Relaxed surfaces of SrLiAs (Pnma)

Miller indices refer to the conventional cell with roughly a = 7.6 Å, b = 4.5 Å, c = 8.0 Å. A slab's termination, or an adsorbate's site, needn't be the most stable one. Unless it was free, the lattice is the bulk crystal's, which may come from another functional.

A (101) slab (8 As, 8 Li and 8 Sr atoms), relaxed in r2SCAN+rVV10:
24
Lattice="4.5032 0 0 0 11.0546 0 0 0 24.4276" pbc="T T F"
Sr 3.377 1.885 7.627
Sr 1.126 7.802 7.911
As 1.126 10.784 7.955
Li 3.377 5.302 8.417
As 1.126 4.111 8.64
Li 3.377 10.16 8.986
Li 1.126 1.512 9.892
As 3.377 7.528 10.036
Li 1.126 6.133 10.596
Sr 3.377 3.977 11.043
Sr 1.126 9.724 11.153
As 3.377 0.904 11.335
As 1.126 4.918 13.093
Sr 3.377 7.152 13.275
Sr 1.126 1.845 13.384
Li 3.377 10.743 13.832
As 1.126 9.348 14.392
Li 3.377 4.31 14.536
Li 1.126 6.717 15.442
As 3.377 1.711 15.787
Li 1.126 0.52 16.01
As 3.377 6.093 16.473
Sr 3.377 9.074 16.516
Sr 1.126 3.937 16.801

A (001) slab (8 As, 8 Li and 8 Sr atoms), relaxed in r2SCAN+rVV10:
24
Lattice="4.5032 0 0 0 7.6056 0 0 0 30.7137" pbc="T T F"
Sr 1.126 3.522 7.835
As 3.377 1.719 8.586
Li 3.377 6.675 8.721
Li 1.126 0.638 9.107
As 1.126 5.819 9.916
Sr 3.377 3.787 11.017
Sr 3.377 0.125 11.649
As 1.126 2.212 12.689
Li 1.126 5.053 12.779
Li 3.377 2.7 13.979
As 3.377 5.626 14.035
Sr 1.126 0.142 15.003
Sr 1.126 3.945 15.711
As 3.377 1.823 16.679
Li 3.377 6.503 16.735
Li 1.126 1.25 17.935
As 1.126 6.015 18.024
Sr 3.377 3.928 19.065
Sr 3.377 7.59 19.696
As 1.126 2.017 20.797
Li 1.126 4.441 21.607
Li 3.377 2.873 21.992
As 3.377 5.522 22.127
Sr 1.126 7.325 22.879

A (210) slab (16 As, 16 Li and 16 Sr atoms), relaxed in r2SCAN+rVV10:
48
Lattice="8.0223 0 0 0 11.7882 0 0 0 25.8813" pbc="T T F"
As 4.911 0.397 7.891
Sr 6.465 3.187 7.86
As 7.122 6.292 7.891
Sr 5.569 9.082 7.86
Li 7.323 0.032 8.601
Li 4.711 5.926 8.601
Li 3.34 2.208 8.79
Li 0.672 8.102 8.79
Sr 1.585 5.071 9.259
Sr 2.427 10.965 9.259
As 0.786 1.948 9.493
As 3.225 7.842 9.493
As 4.68 3.93 10.483
As 7.353 9.824 10.483
Sr 5.622 0.837 10.874
Sr 6.412 6.732 10.874
Li 7.447 3.346 11.265
Li 4.587 9.24 11.265
Li 0.58 0.122 11.601
Li 3.431 6.016 11.601
Sr 2.359 2.624 12.194
Sr 1.652 8.518 12.194
As 0.764 5.376 12.383
As 3.247 11.27 12.383
As 7.259 1.505 13.498
As 4.775 7.399 13.498
Sr 5.663 4.258 13.688
Sr 6.37 10.152 13.688
Li 4.591 0.865 14.281
Li 7.442 6.759 14.281
Li 0.575 3.535 14.616
Li 3.436 9.429 14.616
Sr 1.61 0.15 15.008
Sr 2.401 6.044 15.008
As 3.342 2.951 15.399
As 0.669 8.845 15.399
As 7.236 4.933 16.388
As 4.797 10.827 16.388
Sr 6.438 1.81 16.622
Sr 5.596 7.704 16.622
Li 4.683 4.673 17.091
Li 7.351 10.567 17.091
Li 3.312 0.955 17.28
Li 0.7 6.849 17.28
As 0.9 0.59 17.991
Sr 1.558 3.694 18.021
As 3.111 6.484 17.991
Sr 2.453 9.588 18.021

A (100) slab (8 As, 8 Li and 8 Sr atoms), relaxed in r2SCAN+rVV10:
24
Lattice="4.5032 0 0 0 8.0223 0 0 0 30.5103" pbc="T T F"
Sr 1.126 2.484 7.964
Li 1.126 7.14 8.837
As 3.377 0.854 9.203
As 1.126 4.722 9.88
Li 3.377 3.517 10.279
Sr 3.377 6.402 11.294
Sr 1.126 1.698 11.547
Li 1.126 4.622 12.656
As 3.377 3.234 13.189
As 1.126 7.279 13.517
Li 3.377 0.583 14.047
Sr 3.377 5.666 15.169
Sr 1.126 2.356 15.341
Li 1.126 7.439 16.463
As 3.377 0.744 16.993
As 1.126 4.788 17.321
Li 3.377 3.4 17.854
Sr 3.377 6.324 18.963
Sr 1.126 1.62 19.216
Li 1.126 4.506 20.231
As 3.377 3.301 20.63
As 1.126 7.168 21.307
Li 3.377 0.882 21.673
Sr 3.377 5.538 22.546

A (102) slab (12 As, 12 Li and 12 Sr atoms), relaxed in r2SCAN+rVV10 with the first 14 atoms held:
36
Lattice="4.5032 0 0 0 17.1971 0 0 0 25.9613" pbc="T T F"
Li 3.377 3.926 11.165
Li 1.126 6.544 11.248
Sr 3.377 9.319 11.506
Li 3.377 16.424 11.924
Sr 3.377 13.024 12.634
As 3.377 6.382 12.67
As 1.126 15.342 12.861
As 3.377 1.855 13.1
Sr 1.126 4.173 13.328
As 1.126 10.816 13.291
Li 1.126 0.773 14.037
Sr 1.126 7.878 14.455
Li 3.377 10.653 14.713
Li 1.126 13.271 14.796
Li 1.126 16.96 7.845
Sr 3.377 2.671 8.095
Li 3.377 9.988 8.452
As 3.377 16.956 8.965
Sr 3.377 6.51 9.088
As 1.126 8.538 9.316
As 1.126 4.021 9.582
Sr 1.126 14.319 9.636
As 3.377 12.278 9.695
Li 1.126 11.108 9.921
Sr 1.126 1.089 10.946
Sr 3.377 16.108 15.015
Li 3.377 6.089 16.04
Sr 3.377 2.878 16.326
As 1.126 4.919 16.267
As 3.377 13.176 16.379
As 3.377 8.66 16.646
Sr 1.126 10.687 16.873
As 1.126 0.241 16.996
Li 1.126 7.209 17.51
Sr 1.126 14.526 17.866
Li 3.377 0.238 18.116

A (013) slab (20 As, 20 Li and 20 Sr atoms), relaxed in r2SCAN+rVV10:
60
Lattice="7.6056 0 0 0 15.7121 0 0 0 25.2256" pbc="T T F"
Li 0.559 6.261 7.13
Li 3.243 14.117 7.13
Sr 7.5 1.509 7.892
As 1.519 4.123 7.892
Sr 3.908 9.365 7.892
As 2.284 11.979 7.892
As 6.008 7.181 8.15
As 5.4 15.037 8.15
Li 6.546 4.613 8.197
Li 4.862 12.469 8.197
Sr 3.644 1.86 8.465
Sr 0.159 9.716 8.465
Sr 3.638 5.594 9.629
Sr 0.165 13.45 9.629
Li 1.066 3.175 10.247
Li 2.736 11.031 10.247
As 1.54 0.555 10.345
As 5.785 3.218 10.257
As 2.263 8.411 10.345
As 5.624 11.074 10.257
Li 6.319 0.532 10.494
Li 5.089 8.388 10.494
Sr 7.599 6.094 10.632
Sr 3.809 13.95 10.632
Sr 3.657 1.815 12.34
Sr 0.146 9.671 12.34
As 2.033 4.546 12.431
As 1.77 12.402 12.431
Li 2.825 7.055 12.557
Li 0.978 14.911 12.557
Li 4.781 4.785 12.669
Li 6.628 12.642 12.669
As 5.572 7.294 12.795
As 5.836 15.15 12.795
Sr 7.459 2.169 12.885
Sr 3.949 10.025 12.885
Sr 0.007 5.746 14.593
Sr 3.796 13.602 14.593
Li 2.516 3.452 14.731
Li 1.286 11.308 14.731
As 5.343 3.429 14.88
As 6.066 11.285 14.88
As 1.982 0.766 14.969
Li 4.869 0.809 14.979
As 1.821 8.622 14.969
Li 6.539 8.665 14.979
Sr 3.968 6.247 15.597
Sr 7.441 14.103 15.597
Sr 7.447 2.124 16.761
Sr 3.962 9.98 16.761
Li 1.06 7.227 17.029
Li 2.743 15.083 17.029
As 1.598 4.659 17.076
As 2.205 12.515 17.076
Sr 3.698 2.475 17.333
As 6.087 7.717 17.333
Sr 0.105 10.331 17.333
As 5.322 15.573 17.333
Li 7.046 5.579 18.096
Li 4.362 13.435 18.096

A (111) slab (12 As, 12 Li and 12 Sr atoms), relaxed in r2SCAN+rVV10:
36
Lattice="8.8388 0 0 2.2943 8.9091 0 0 0 25.7022" pbc="T T F"
Li 8.79 0.047 7.95
Sr 7.206 7.939 7.982
Li 4.996 5.533 8.283
As 4.357 8.177 8.91
As 3.533 3.802 9.276
Li 6.06 3.156 9.435
Sr 1.813 6.252 9.39
Sr 9.504 2.652 9.472
As 7.655 5.299 9.453
As 6.964 0.554 9.602
Sr 3.858 1.168 10.872
Li 2.808 8.748 11.014
Li 8.434 7.378 11.186
Sr 5.074 6.02 11.302
Li 2.823 3.977 11.765
As 1.223 2.053 12.506
As 2.012 6.58 12.489
Sr 8.266 4.618 12.722
Sr 7.117 0.921 12.98
As 5.322 3.486 13.196
As 6.827 7.867 13.213
Li 3.721 1.561 13.937
Sr 3.765 8.427 14.4
Li 9.244 7.069 14.516
Li 6.031 5.699 14.688
Sr 2.687 4.371 14.83
As 8.419 4.985 16.1
As 7.728 0.24 16.249
Sr 5.88 2.886 16.23
Li 9.323 2.382 16.267
Sr 7.025 8.196 16.312
As 3.012 1.737 16.426
As 4.482 6.27 16.792
Li 1.549 0.006 17.419
Sr 10.472 6.509 17.72
Li 6.594 5.491 17.752
